Relaxed crystal structures

SiTe3 (I4/mcm), relaxed in r2SCAN+rVV10:
{"group": "I4/mcm", "cell": {"a": 9.72, "c": 5.984}, "sites": [["Si", "4b", 0, 0.5, 0.25], ["Te", "4c", 0, 0, 0], ["Te", "8h", 0.1466, 0.6466, 0]]}

SiTe3 (P21/c), relaxed in r2SCAN+rVV10:
{"group": "P2_1/c", "cell": {"a": 11.752, "b": 6.974, "c": 6.997, "beta": 104.33}, "sites": [["Si", "4e", 0.22, 0.1854, 0.0057], ["Te", "4e", 0.0966, 0.0997, 0.2411], ["Te", "4e", 0.4065, 0.3659, 0.1677], ["Te", "4e", 0.2793, 0.6097, 0.3456]]}

SiTe3 (P21/c), relaxed in r2SCAN+rVV10:
{"group": "P2_1/c", "cell": {"a": 7.121, "b": 6.13, "c": 13.796, "beta": 118.11}, "sites": [["Si", "4e", -0.026, -0.0643, 0.8404], ["Te", "4e", 0.0231, 0.3467, 0.8377], ["Te", "4e", 0.2867, 0.7779, 0.0112], ["Te", "4e", 0.6286, 0.8676, 0.8486]]}

SiTe3 (R3), relaxed in r2SCAN+rVV10:
{"group": "R3", "cell": {"a": 12.493, "c": 6.046}, "sites": [["Si", "3a", 0, 0, 0.309], ["Si", "3a", 0, 0, 0.6951], ["Te", "9b", 0.2238, 0.1483, 0.2258], ["Te", "9b", 0.2243, 0.0782, 0.7826]]}

SiTe3 (P-1), no spin, relaxed in r2SCAN+rVV10:
{"group": "P-1", "cell": {"a": 6.211, "b": 7.154, "c": 7.042, "alpha": 115.28, "beta": 99.94, "gamma": 80.86}, "sites": [["Si", "2i", 0.1053, 0.0045, 0.3029], ["Te", "2i", 0.2888, 0.0077, 0.6566], ["Te", "2i", 0.1761, 0.317, 0.2451], ["Te", "2i", 0.2251, 0.6792, -0.0119]]}

SiTe3 (Cc), relaxed in r2SCAN+rVV10:
{"group": "Cc", "cell": {"a": 12.414, "b": 6.974, "c": 6.97, "beta": 114.39}, "sites": [["Si", "4a", 0, 0.9382, 0], ["Te", "4a", 0.8718, 0.857, 0.6215], ["Te", "4a", 0.1875, 0.1233, 0.0526], ["Te", "4a", 0.0579, 0.3611, 0.7222]]}

SiTe3 (P32), no spin, relaxed in r2SCAN+rVV10:
{"group": "P3_2", "cell": {"a": 7.107, "c": 9.293}, "sites": [["Si", "3a", 0.085, 0.1636, 0.6667], ["Te", "3a", 0.1932, -0.0472, 0.261], ["Te", "3a", 0.3603, -0.1272, 0.8578], ["Te", "3a", 0.4323, 0.1562, 0.6319]]}

SiTe3 (P21/c), relaxed in r2SCAN+rVV10:
{"group": "P2_1/c", "cell": {"a": 7.293, "b": 11.478, "c": 7.082, "beta": 85.98}, "sites": [["Si", "4e", 0.8708, 0.7163, 0.8583], ["Te", "4e", 0.0737, 0.8301, 0.0653], ["Te", "4e", 0.5764, 0.8238, 0.7951], ["Te", "4e", 0.7718, 0.5342, 0.0375]]}

SiTe3 (Pna21), relaxed in r2SCAN+rVV10:
{"group": "Pna2_1", "cell": {"a": 6.979, "b": 6.988, "c": 11.255}, "sites": [["Si", "4a", 0.7099, 0.1876, 0], ["Te", "4a", 0.4256, 0.1089, 0.8709], ["Te", "4a", 0.6227, 0.3711, 0.1882], ["Te", "4a", 0.3879, 0.6113, 0.06]]}

SiTe3 (P21/c), relaxed in r2SCAN+rVV10:
{"group": "P2_1/c", "cell": {"a": 5.894, "b": 12.093, "c": 7.92, "beta": 76.29}, "sites": [["Si", "4e", 0.9821, 0.1114, 0.8928], ["Te", "4e", 0.2829, 0.9572, 0.8286], ["Te", "4e", 1.1704, 0.2947, 0.9305], ["Te", "4e", 0.7688, 0.1256, 0.6491]]}

SiTe3 (P41), relaxed in r2SCAN+rVV10:
{"group": "P4_1", "cell": {"a": 7.436, "c": 9.554}, "sites": [["Si", "4a", 0.1352, 0.2514, 0], ["Te", "4a", 0.0235, 0.7513, 0.9244], ["Te", "4a", 0.2087, 0.7397, 0.5058], ["Te", "4a", 0.2595, 0.5465, 0.0897]]}

SiTe3 (P41), relaxed in r2SCAN:
{"group": "P4_1", "cell": {"a": 7.551, "c": 9.776}, "sites": [["Si", "4a", 0.138, 0.2464, 0], ["Te", "4a", 0.0261, 0.7461, 0.9226], ["Te", "4a", 0.2001, 0.7482, 0.5087], ["Te", "4a", 0.2599, 0.5423, 0.0796]]}

SiTe3 (Pna21), relaxed in r2SCAN:
{"group": "Pna2_1", "cell": {"a": 7.111, "b": 7.213, "c": 11.693}, "sites": [["Si", "4a", 0.7175, 0.1949, 0], ["Te", "4a", 0.4391, 0.1189, 0.8752], ["Te", "4a", 0.6269, 0.3716, 0.1805], ["Te", "4a", 0.3821, 0.5968, 0.0631]]}
